Relaxed structures: CsKSiH6

One point defect at a time was put into CsKSiH6: Cs vacancy; H interstitial; K interstitial. The perfect cell has 72 atoms. Its lattice was held, and the atoms relaxed.

CsKSiH6 (F-43m), relaxed in r2SCAN:
{"group": "F-43m", "cell": {"a": 8.226}, "sites": [["Cs", "4a", 0, 0, 0], ["H", "24g", 0.0547, 0.25, 0.75], ["K", "4b", 0, 0, 0.5], ["Si", "4d", 0.25, 0.25, 0.75]]}

CsKSiH6 (F-43m), relaxed in PBEsol:
{"group": "F-43m", "cell": {"a": 8.089}, "sites": [["Cs", "4a", 0, 0, 0], ["H", "24g", 0.0498, 0.25, 0.75], ["K", "4b", 0, 0, 0.5], ["Si", "4d", 0.25, 0.25, 0.75]]}

CsKSiH6 (F-43m), relaxed in r2SCAN+D3(BJ)-ATM:
{"group": "F-43m", "cell": {"a": 8.157}, "sites": [["Cs", "4a", 0, 0, 0], ["H", "24g", 0.0533, 0.25, 0.75], ["K", "4b", 0, 0, 0.5], ["Si", "4d", 0.25, 0.25, 0.75]]}

A neutral Cs vacancy in CsKSiH6 (F-43m), 72-atom cell, spin-polarized, relaxed in r2SCAN:
{"group": "F-43m", "cell": {"a": 16.452}, "sites": [["Cs", "4b", 0, 0, 0.5], ["Cs", "24g", 0.0004, 0.25, 0.25], ["H", "48h", 0.0272, 0.1253, 0.1253], ["H", "48h", 0.0281, 0.1257, 0.6257], ["H", "48h", 0.1247, 0.1247, 0.2222], ["H", "48h", 0.1258, 0.1258, 0.7232], ["K", "4c", 0.25, 0.25, 0.25], ["K", "4d", 0.25, 0.25, 0.75], ["K", "24f", 0, 0, 0.2373], ["Si", "16e", 0.1239, 0.1239, 0.1239], ["Si", "16e", 0.1254, 0.1254, 0.6254]]}

A neutral Cs vacancy in CsKSiH6 (F-43m), 72-atom cell, spin-polarized, relaxed in PBEsol:
{"group": "F-43m", "cell": {"a": 16.179}, "sites": [["Cs", "4b", 0, 0, 0.5], ["Cs", "24g", 0.0005, 0.25, 0.25], ["H", "48h", 0.025, 0.1257, 0.1257], ["H", "48h", 0.0255, 0.1256, 0.6256], ["H", "48h", 0.1249, 0.1249, 0.2248], ["H", "48h", 0.1257, 0.1257, 0.7256], ["K", "4c", 0.25, 0.25, 0.25], ["K", "4d", 0.25, 0.25, 0.75], ["K", "24f", 0, 0, 0.2379], ["Si", "16e", 0.1241, 0.1241, 0.1241], ["Si", "16e", 0.1253, 0.1253, 0.6253]]}

A neutral Cs vacancy in CsKSiH6 (F-43m), 72-atom cell, spin-polarized, relaxed in r2SCAN+D3(BJ)-ATM:
{"group": "F-43m", "cell": {"a": 16.314}, "sites": [["Cs", "4b", 0, 0, 0.5], ["Cs", "24g", 0.0003, 0.25, 0.25], ["H", "48h", 0.0259, 0.1248, 0.1248], ["H", "48h", 0.0272, 0.1255, 0.6255], ["H", "48h", 0.1241, 0.1241, 0.2223], ["H", "48h", 0.1257, 0.1257, 0.7238], ["K", "4c", 0.25, 0.25, 0.25], ["K", "4d", 0.25, 0.25, 0.75], ["K", "24f", 0, 0, 0.2389], ["Si", "16e", 0.1232, 0.1232, 0.1232], ["Si", "16e", 0.1253, 0.1253, 0.6253]]}

A neutral H interstitial in CsKSiH6 (F-43m), 72-atom cell, spin-polarized, relaxed in r2SCAN:
73
Lattice="0 8.2258 8.2258 8.2258 0 8.2258 8.2258 8.2258 0" pbc="T T T"
H 2.043 0.595 2.068
H 2.03 1.369 2.078
K 4.104 4.054 4.113
Cs 4.102 8.164 4.111
Cs 8.223 12.282 4.115
K 8.184 8.185 4.154
H 6.166 6.123 4.568
H 10.277 10.235 4.586
H 6.165 4.514 6.173
H 4.559 6.123 6.174
Si 6.165 6.122 6.173
H 7.77 6.123 6.172
H 6.165 7.732 6.173
H 10.275 8.623 6.183
H 8.665 10.23 6.186
Si 10.275 10.231 6.186
H 11.883 10.231 6.187
H 10.272 11.837 6.188
H 6.164 6.123 7.778
H 10.274 10.23 7.793
K 8.225 4.054 8.234
K 4.147 8.183 8.191
Cs 8.227 8.165 8.236
K 12.332 8.169 8.231
Cs 4.105 12.281 8.233
K 8.165 12.264 8.174
Cs 12.35 12.283 8.213
Cs 8.214 16.403 8.223
H 10.277 6.105 8.68
H 6.176 10.229 8.674
H 14.377 10.231 8.681
H 10.277 14.378 8.662
H 10.277 4.497 10.286
H 8.671 6.105 10.286
Si 10.277 6.106 10.286
H 11.883 6.105 10.287
H 10.277 7.712 10.286
H 6.174 8.623 10.285
H 14.381 8.624 10.288
H 4.576 10.234 10.285
Si 6.175 10.23 10.284
H 7.783 10.23 10.283
H 12.77 10.23 10.29
Si 14.378 10.231 10.288
H 15.977 10.235 10.287
H 6.177 11.836 10.281
H 14.375 11.837 10.292
H 10.277 12.775 10.286
Si 10.279 14.325 10.285
H 8.655 14.38 10.283
H 11.902 14.378 10.287
H 10.277 6.105 11.892
H 6.177 10.23 11.892
H 14.378 10.229 11.899
H 10.281 14.38 11.908
K 8.222 8.169 12.341
Cs 12.34 16.403 12.349
Cs 8.205 12.283 12.358
K 12.389 12.264 12.398
H 10.281 10.23 12.78
H 14.389 14.34 12.794
H 10.279 8.623 14.39
H 8.672 10.23 14.386
Si 10.279 10.231 14.388
H 11.889 10.229 14.388
H 10.283 11.836 14.386
H 14.39 12.733 14.399
H 12.785 14.341 14.399
Si 14.39 14.344 14.399
H 15.994 14.341 14.4
H 14.389 15.952 14.399
H 10.278 10.233 15.987
H 14.39 14.341 16.004

A neutral H interstitial in CsKSiH6 (F-43m), 72-atom cell, spin-polarized, relaxed in PBEsol:
73
Lattice="0 8.0894 8.0894 8.0894 0 8.0894 8.0894 8.0894 0" pbc="T T T"
H 1.999 0.316 2.045
H 1.973 1.124 2.068
K 4.028 3.996 4.037
Cs 4.032 8.035 4.04
Cs 8.094 12.085 4.038
Cs 8.057 3.996 4.075
K 8.025 8.077 4.108
H 6.065 6.032 4.451
H 10.111 10.064 4.458
H 6.062 4.409 6.069
H 4.444 6.032 6.072
Si 6.062 6.03 6.07
H 7.681 6.032 6.067
H 6.062 7.655 6.07
H 10.108 8.446 6.077
H 8.482 10.063 6.073
Si 10.107 10.067 6.077
H 11.728 10.07 6.082
H 10.101 11.687 6.078
H 6.06 6.032 7.688
H 10.101 10.072 7.698
K 4.102 8.074 8.031
K 8 12.042 8.008
Cs 4.068 3.996 8.064
K 8.095 3.995 8.105
Cs 8.093 8.034 8.1
K 12.124 8.034 8.1
Cs 4.03 12.085 8.103
H 10.107 6.015 8.496
H 6.064 10.062 8.49
H 14.141 10.069 8.493
H 10.112 14.182 8.492
H 10.107 4.394 10.116
H 8.487 6.015 10.115
Si 10.107 6.015 10.115
H 11.727 6.015 10.116
H 10.107 7.635 10.115
H 6.069 8.445 10.116
H 14.146 8.446 10.114
H 4.449 10.061 10.118
Si 6.068 10.066 10.114
H 7.689 10.072 10.109
H 12.524 10.072 10.12
Si 14.145 10.067 10.115
H 15.764 10.064 10.111
H 6.067 11.685 10.109
H 14.145 11.687 10.12
H 10.108 12.53 10.115
Si 10.111 14.078 10.116
H 8.486 14.185 10.118
H 11.735 14.179 10.114
H 10.107 6.015 11.735
H 6.073 10.069 11.735
H 14.149 10.064 11.739
H 10.108 14.181 11.74
K 8.092 8.034 12.131
K 12.213 12.045 12.221
Cs 12.155 16.144 12.163
H 10.112 10.072 12.533
H 14.15 14.1 12.543
H 10.106 8.445 14.153
H 8.486 10.068 14.15
Si 10.107 10.066 14.154
H 11.731 10.063 14.158
H 10.112 11.685 14.155
H 14.152 12.477 14.16
H 12.535 14.1 14.158
Si 14.152 14.103 14.161
H 15.77 14.099 14.164
H 14.153 15.726 14.161
H 10.103 10.061 15.773
H 14.155 14.099 15.779
Cs 16.15 16.142 16.158

A neutral H interstitial in CsKSiH6 (F-43m), 72-atom cell, spin-polarized, relaxed in r2SCAN+D3(BJ)-ATM:
73
Lattice="0 8.157 8.157 8.157 0 8.157 8.157 8.157 0" pbc="T T T"
H 2.028 0.601 2.049
H 2.019 1.376 2.058
K 4.072 4.02 4.081
Cs 4.067 8.094 4.076
K 8.118 8.113 4.116
Cs 8.152 12.177 4.082
H 6.113 6.068 4.518
H 10.19 10.15 4.539
H 6.112 4.461 6.12
H 4.513 6.069 6.122
Si 6.115 6.066 6.121
H 7.718 6.069 6.12
H 6.112 7.673 6.122
H 10.19 8.541 6.131
H 8.583 10.142 6.136
Si 10.191 10.147 6.136
H 11.797 10.146 6.139
H 10.184 11.751 6.141
H 6.111 6.07 7.723
H 10.187 10.144 7.741
K 4.108 8.11 8.126
K 8.102 12.165 8.111
Cs 12.245 12.181 8.146
K 8.153 4.02 8.162
Cs 8.158 8.094 8.167
K 12.23 8.101 8.162
Cs 4.072 12.177 8.162
Cs 8.146 16.269 8.155
H 10.191 6.05 8.596
H 6.126 10.142 8.593
H 14.254 10.147 8.595
H 10.188 14.261 8.578
H 10.19 4.441 10.201
Si 10.191 6.048 10.2
H 8.587 6.051 10.201
H 11.796 6.05 10.2
H 10.19 7.652 10.201
H 6.121 8.54 10.199
H 14.26 8.538 10.2
H 4.53 10.147 10.199
Si 6.127 10.145 10.201
H 7.732 10.145 10.196
H 12.649 10.144 10.203
Si 14.255 10.145 10.201
H 15.853 10.152 10.199
H 6.13 11.749 10.193
H 14.25 11.75 10.206
H 10.192 12.657 10.2
Si 10.193 14.208 10.199
H 8.573 14.262 10.197
H 11.814 14.263 10.204
H 10.19 6.051 11.804
H 6.127 10.146 11.807
H 14.255 10.143 11.81
H 10.193 14.264 11.819
K 8.153 8.101 12.239
Cs 12.237 16.269 12.247
Cs 8.138 12.181 12.253
K 12.28 12.166 12.289
H 10.195 10.145 12.658
H 14.272 14.226 12.676
H 10.191 8.538 14.27
H 8.586 10.146 14.265
Si 10.192 10.144 14.264
H 11.801 10.142 14.265
H 10.197 11.749 14.262
H 14.27 12.615 14.279
H 12.664 14.225 14.28
Si 14.268 14.226 14.28
H 15.872 14.226 14.277
H 14.271 15.832 14.278
H 10.19 10.149 15.862
H 14.269 14.224 15.884

A neutral K interstitial in CsKSiH6 (F-43m), 72-atom cell, spin-polarized, relaxed in r2SCAN:
{"group": "F-43m", "cell": {"a": 16.452}, "sites": [["Cs", "16e", 0.1244, 0.1244, 0.6244], ["Cs", "16e", 0.1283, 0.1283, 0.1283], ["H", "24f", 0, 0, 0.1513], ["H", "24f", 0, 0, 0.348], ["H", "24g", 0.1522, 0.25, 0.75], ["H", "24g", 0.1523, 0.25, 0.25], ["H", "96i", 0.0001, 0.0976, 0.7508], ["K", "4a", 0, 0, 0], ["K", "16e", 0.1245, 0.1245, 0.3755], ["K", "16e", 0.1318, 0.1318, 0.8682], ["Si", "4c", 0.25, 0.25, 0.25], ["Si", "4d", 0.25, 0.25, 0.75], ["Si", "24f", 0, 0, 0.2505]]}

A neutral K interstitial in CsKSiH6 (F-43m), 72-atom cell, spin-polarized, relaxed in PBEsol:
{"group": "F-43m", "cell": {"a": 16.179}, "sites": [["Cs", "16e", 0.1245, 0.1245, 0.6245], ["Cs", "16e", 0.1282, 0.1282, 0.1282], ["H", "24f", 0, 0, 0.1501], ["H", "24f", 0, 0, 0.3514], ["H", "24g", 0.1497, 0.25, 0.75], ["H", "24g", 0.1498, 0.25, 0.25], ["H", "96i", 0, 0.1001, 0.7501], ["K", "4a", 0, 0, 0], ["K", "16e", 0.1244, 0.1244, 0.3756], ["K", "16e", 0.1317, 0.1317, 0.8683], ["Si", "4c", 0.25, 0.25, 0.25], ["Si", "4d", 0.25, 0.25, 0.75], ["Si", "24f", 0, 0, 0.2515]]}

A neutral K interstitial in CsKSiH6 (F-43m), 72-atom cell, spin-polarized, relaxed in r2SCAN+D3(BJ)-ATM:
{"group": "F-43m", "cell": {"a": 16.314}, "sites": [["Cs", "16e", 0.1245, 0.1245, 0.6245], ["Cs", "16e", 0.1282, 0.1282, 0.1282], ["H", "24f", 0, 0, 0.151], ["H", "24f", 0, 0, 0.349], ["H", "24g", 0.1515, 0.25, 0.75], ["H", "24g", 0.1516, 0.25, 0.25], ["H", "96i", 0.0001, 0.0983, 0.7506], ["K", "4a", 0, 0, 0], ["K", "16e", 0.1244, 0.1244, 0.3756], ["K", "16e", 0.1316, 0.1316, 0.8684], ["Si", "4c", 0.25, 0.25, 0.25], ["Si", "4d", 0.25, 0.25, 0.75], ["Si", "24f", 0, 0, 0.2508]]}
